Relaxed structures from a DFT study of these cases:
- bulk polar (Pca21) ZrO2; stress-free
- bulk bcc Ta; stress-free
- a shorted capacitor of polar (Pca21) ZrO2 (001) between Ta(110) electrodes; 8 cation planes thick, bcc Ta strained to fit the film, abrupt single-domain model

They can include metastable forms, forms that only their symmetry keeps from distorting, and reference structures, such as a clean host or a free molecule. Many lattices were held, and may come from another functional. Learned potentials proposed many of the starting structures, and made any amorphous part.

A periodic stack of film and electrode (96 O, 55 Ta and 48 Zr atoms), relaxed in r2SCAN+rVV10 with its third lattice vector free:
199
Lattice="5.2694 0 0 0 15.1772 0 -1.2551 -3.5634 32.7809" pbc="T T T"
Zr 2.61 2.484 0.03
Zr 2.406 7.573 0.009
Zr 5.152 5.021 0.052
O 0.899 1.547 0.746
O 3.487 11.051 0.728
O 0.861 11.649 0.722
O 3.42 5.947 0.768
O 3.498 0.899 0.857
O 0.769 6.635 0.85
O 4.111 3.524 1.148
O 1.47 3.98 1.091
O 4.02 8.579 1.061
O 4.088 13.664 1.056
O 1.429 14.109 1.087
O 1.415 9.059 1.175
Zr 2.798 -0.131 2.501
Zr 0.181 2.535 2.498
Zr 2.788 4.965 2.518
Zr 0.133 7.681 2.529
Zr 2.796 10.033 2.471
Zr 0.166 12.693 2.451
O 1.945 1.558 3.238
O 4.553 5.96 3.229
O 1.914 6.643 3.241
O 4.587 11.011 3.198
O 1.939 11.709 3.201
O 4.575 0.886 3.256
O 3.845 3.573 3.729
O 1.205 3.94 3.71
O 3.834 8.651 3.706
O 1.215 9.028 3.743
O 3.855 13.676 3.704
O 1.205 14.06 3.712
Zr -0.155 -0.118 5.047
Zr 2.482 2.576 5.046
Zr -0.162 4.943 5.037
Zr 2.47 7.647 5.044
Zr -0.158 10.023 5.038
Zr 2.472 12.705 5.032
O 3.34 0.871 5.74
O 0.704 1.59 5.738
O 3.335 5.931 5.729
O 0.696 6.655 5.726
O 3.326 10.995 5.707
O 0.702 11.722 5.725
O 4.05 3.564 6.292
O 1.414 3.963 6.279
O 4.049 8.628 6.265
O 1.41 9.026 6.284
O 4.045 13.679 6.283
O 1.416 14.086 6.287
Zr 2.807 -0.112 7.588
Zr 0.17 2.582 7.584
Zr 2.803 4.939 7.578
Zr 0.161 7.644 7.57
Zr 2.798 10.015 7.566
Zr 0.175 12.718 7.583
O 1.954 1.611 8.25
O 1.951 6.665 8.232
O 4.593 10.987 8.219
O 1.952 11.735 8.246
O 4.586 0.863 8.256
O 4.576 5.927 8.261
O 3.866 3.562 8.848
O 1.231 3.969 8.835
O 3.866 8.632 8.802
O 1.232 9.027 8.816
O 3.873 13.681 8.843
O 1.236 14.097 8.847
Zr -0.182 -0.119 10.139
Zr 2.459 2.581 10.128
Zr -0.174 4.926 10.123
Zr 2.482 7.648 10.085
Zr -0.152 10.024 10.087
Zr 2.458 12.729 10.128
O 0.684 6.673 10.735
O 3.308 10.978 10.723
O 3.293 0.842 10.765
O 0.657 1.627 10.761
O 3.319 5.928 10.8
O 0.676 11.751 10.758
O 4.041 8.635 11.322
O 1.414 9.026 11.349
O 1.377 -1.072 11.403
O 4.02 3.554 11.403
O 1.39 3.974 11.384
O 4.015 13.667 11.404
Zr 0.155 7.644 12.568
Zr 2.814 10.055 12.599
Zr 2.804 -0.129 12.683
Zr 0.16 2.547 12.668
Zr 2.802 4.92 12.663
Zr 0.186 12.721 12.682
O 4.61 0.788 13.241
O 1.983 1.648 13.245
O 4.643 10.938 13.202
O 2.004 11.788 13.229
O 4.62 5.902 13.276
O 1.923 6.669 13.29
O 3.887 8.622 13.85
O 1.252 3.983 13.925
O 1.225 9.024 13.883
O 1.267 -1.065 13.983
O 3.879 3.522 13.967
O 3.894 13.643 13.973
Zr 2.462 7.725 15.064
Zr -0.17 10.02 15.146
Zr -0.227 -0.179 15.245
Zr 2.379 2.536 15.206
Zr -0.21 4.888 15.157
Zr 2.453 12.728 15.244
O 0.532 1.65 15.615
O 3.372 5.973 15.594
O 3.284 10.907 15.603
O 0.632 11.797 15.618
O 3.215 0.787 15.705
O 0.941 6.447 16.153
O 3.981 8.547 16.385
O 1.399 8.974 16.446
O 1.183 3.898 16.463
O 3.926 -1.552 16.587
O 1.254 -1.082 16.578
O 3.805 3.673 16.555
Zr 2.462 5.251 17.352
Zr -0.037 2.552 17.622
Zr 2.882 10.006 17.595
Zr 2.688 -0.088 17.733
Zr 0.116 7.775 17.701
Zr 0.173 12.564 17.671
O -0.266 10.501 17.838
O 2.231 11.906 17.912
O 1.887 1.796 17.99
O -0.68 0.674 18.058
O 4.062 6.267 18.162
O 1.439 6.33 18.854
Ta 0.066 10.347 19.918
Ta 1.832 2.086 20.035
Ta 2.482 11.93 19.971
Ta -0.646 0.68 20.111
Ta 3.662 6.317 20.166
Ta 4.19 3.471 20.437
Ta 1.312 4.802 20.353
Ta 0.838 7.633 20.442
Ta 3.014 9.168 20.435
Ta -0.274 -2.101 20.521
Ta 2.115 -0.586 20.585
Ta 3.997 11.121 22.595
Ta 3.172 1.436 22.66
Ta 0.326 2.823 22.697
Ta 2.708 4.191 22.712
Ta -0.189 5.578 22.678
Ta 2.222 6.976 22.713
Ta -0.721 8.375 22.704
Ta 1.605 9.75 22.689
Ta 3.569 -1.317 22.775
Ta 0.693 0.065 22.792
Ta 1.171 12.498 22.754
Ta -0.281 -2.027 25.128
Ta 2.13 -0.641 25.133
Ta -0.726 0.763 25.138
Ta 1.7 2.132 25.092
Ta 4.109 3.522 25.071
Ta 1.242 4.909 25.06
Ta 3.65 6.294 25.108
Ta 0.765 7.674 25.075
Ta 3.122 9.038 25.064
Ta 0.199 10.418 25.093
Ta 2.591 11.759 25.117
Ta 2.696 4.234 27.444
Ta 1.126 -2.733 27.516
Ta 3.541 -1.356 27.48
Ta 0.675 0.048 27.462
Ta 3.093 1.441 27.472
Ta 0.259 2.838 27.463
Ta -0.144 5.612 27.452
Ta 2.227 6.995 27.466
Ta -0.682 8.341 27.47
Ta 1.67 9.709 27.506
Ta 4.026 11.061 27.509
Ta 2.057 -0.704 29.792
Ta -0.755 0.732 29.784
Ta 1.678 2.123 29.827
Ta 1.379 4.984 29.831
Ta 3.803 6.32 29.816
Ta -0.453 -2.128 29.877
Ta -1.124 3.557 29.856
Ta 0.871 7.73 29.855
Ta 0.137 10.362 29.933
Ta 2.455 11.632 29.885
Ta 3.173 8.984 29.988
O 0.29 -0.589 31.125
O 2.755 0.749 31.209
O -0.083 2.165 31.238
O 2.398 3.588 31.175
O 3.06 -2.005 31.261
O -0.339 4.967 31.312
Zr 1.261 9.113 32.75
Zr 3.9 11.578 32.713
Zr 3.887 6.503 32.751
